Relaxed structures from a DFT study of Mg on Zn's site next to a vacancy of Zn in ZnO (P63mc)

They can include metastable forms, forms that only their symmetry keeps from distorting, and reference structures, such as a clean host or a free molecule. Many lattices were held, and may come from another functional. Learned potentials proposed many of the starting structures, and made any amorphous part.

A supercell with the defect (1 Mg, 70 O and 68 Zn atoms, charge -2), relaxed in r2SCAN:
139
Lattice="0 11.2078 -5.2115 8.0885 -8.4059 -5.2115 -8.0885 -8.4059 -5.2115" pbc="T T T"
O -0.011 -9.343 -13.659
O -0.004 -3.731 -13.659
Zn -0.008 -7.472 -13.03
Zn -1.609 -4.684 -13.025
Zn 1.611 -4.674 -13.038
Zn -0.003 -1.867 -13.028
Zn 3.237 -1.876 -13.036
Zn -3.25 -1.841 -13.033
O -1.63 -10.278 -11.073
O -3.244 -7.47 -11.069
O 1.615 -4.672 -11.058
O 0.005 -1.872 -11.052
O 3.234 -1.87 -11.06
O 1.633 0.938 -11.06
O 4.837 0.937 -11.06
O -0.008 -13.06 -11.041
O 1.605 -10.27 -11.044
O -0.013 -7.481 -11.049
O -1.611 -4.689 -11.047
O -3.213 -1.895 -11.045
O -1.583 0.928 -11.045
O -4.859 0.936 -10.674
Zn 1.628 -6.558 -10.464
Zn -4.844 -0.933 -10.474
Mg -6.478 1.871 -10.466
Zn -3.233 1.858 -10.478
Zn -0.009 -14.934 -10.433
Zn -1.642 -12.131 -10.42
Zn 1.613 -12.134 -10.421
Zn -0.031 -9.35 -10.41
Zn -1.636 -6.563 -10.397
Zn -3.229 -3.75 -10.42
Zn -0.003 -3.742 -10.43
Zn 3.235 -3.741 -10.442
Zn -1.622 -0.931 -10.423
Zn 1.617 -0.928 -10.439
Zn 4.851 -0.929 -10.437
Zn 0.012 1.877 -10.43
Zn 3.234 1.888 -10.422
Zn 6.462 1.87 -10.437
O 3.234 -9.332 -8.479
O -3.069 -9.237 -8.494
O 1.621 -6.543 -8.479
O 4.85 -6.545 -8.482
O 0.011 -3.723 -8.456
O 3.235 -3.737 -8.47
O 6.461 -3.724 -8.458
O 1.626 -0.926 -8.468
O 4.844 -0.926 -8.467
O -6.527 1.893 -8.465
O 0.013 1.858 -8.453
O 3.235 1.881 -8.453
O 6.46 1.859 -8.457
O -1.601 -12.151 -8.446
O 1.624 -12.146 -8.442
O 0.031 -9.346 -8.44
O -4.851 -6.504 -8.436
O -1.602 -6.499 -8.431
O -6.479 -3.736 -8.439
O -3.225 -3.734 -8.438
O -4.853 -0.989 -8.425
O -1.604 -0.94 -8.444
O -3.185 1.887 -8.428
O 1.595 4.643 -8.442
O 4.878 4.643 -8.443
O -4.853 4.668 -8.445
O -1.611 4.674 -8.446
Zn -4.857 0.937 -7.994
Zn -1.65 -10.275 -7.819
Zn 1.63 -10.272 -7.828
Zn 4.837 -10.271 -7.828
Zn -3.251 -7.49 -7.814
Zn -0.007 -7.478 -7.835
Zn 3.235 -7.469 -7.833
Zn -4.852 -4.651 -7.814
Zn -1.602 -4.653 -7.806
Zn 1.623 -4.679 -7.838
Zn 4.849 -4.681 -7.841
Zn -6.48 -1.864 -7.814
Zn -3.227 -1.863 -7.813
Zn 0.021 -1.86 -7.812
Zn 3.235 -1.872 -7.829
Zn 6.453 -1.859 -7.821
Zn -1.605 0.93 -7.817
Zn 1.63 0.935 -7.811
Zn 4.844 0.938 -7.816
Zn -3.228 3.734 -7.832
Zn -0.004 3.721 -7.811
Zn 3.236 3.763 -7.821
Zn -1.617 6.537 -7.817
Zn 1.634 6.565 -7.819
O 3.237 -7.459 -5.854
O 1.616 -4.667 -5.875
O 4.857 -4.668 -5.877
O 0.017 -1.871 -5.852
O 3.234 -1.868 -5.878
O -4.856 0.937 -5.931
O 1.629 0.933 -5.85
O -6.481 -7.455 -5.819
O 0.017 -7.464 -5.848
O 6.46 -7.465 -5.849
O -3.222 -7.448 -5.825
O -4.852 -4.659 -5.83
O -1.607 -4.657 -5.827
O -3.222 -1.864 -5.83
O -1.602 0.924 -5.833
O -3.234 3.737 -5.846
O -0.003 3.718 -5.834
O 3.237 3.733 -5.837
O -1.623 6.534 -5.84
O 1.603 6.516 -5.831
O -0.016 9.339 -5.826
Zn -4.853 -0.911 -5.259
Zn -3.246 1.848 -5.259
Zn -4.854 -6.541 -5.223
Zn -1.602 -6.533 -5.218
Zn 1.627 -6.51 -5.2
Zn 4.849 -6.512 -5.201
Zn -3.228 -3.73 -5.209
Zn 0.026 -3.728 -5.204
Zn 3.237 -3.705 -5.169
Zn 4.817 -0.95 -5.154
Zn -1.586 -0.943 -5.197
Zn 0.018 1.845 -5.187
Zn 3.237 1.86 -5.201
Zn -1.613 4.664 -5.219
Zn 1.615 4.661 -5.209
Zn 0.003 7.476 -5.219
Zn 1.659 -0.95 -5.135
O 3.236 -3.933 -3.295
O 1.454 -0.828 -3.259
O -3.241 -3.74 -3.23
O -0.017 -3.745 -3.231
O -1.651 -0.941 -3.226
O -0.016 1.908 -3.219
Zn 0.026 -1.871 -2.604
Zn -1.61 0.927 -2.624
Zn 1.632 0.931 -2.599
Zn -0.013 3.755 -2.597
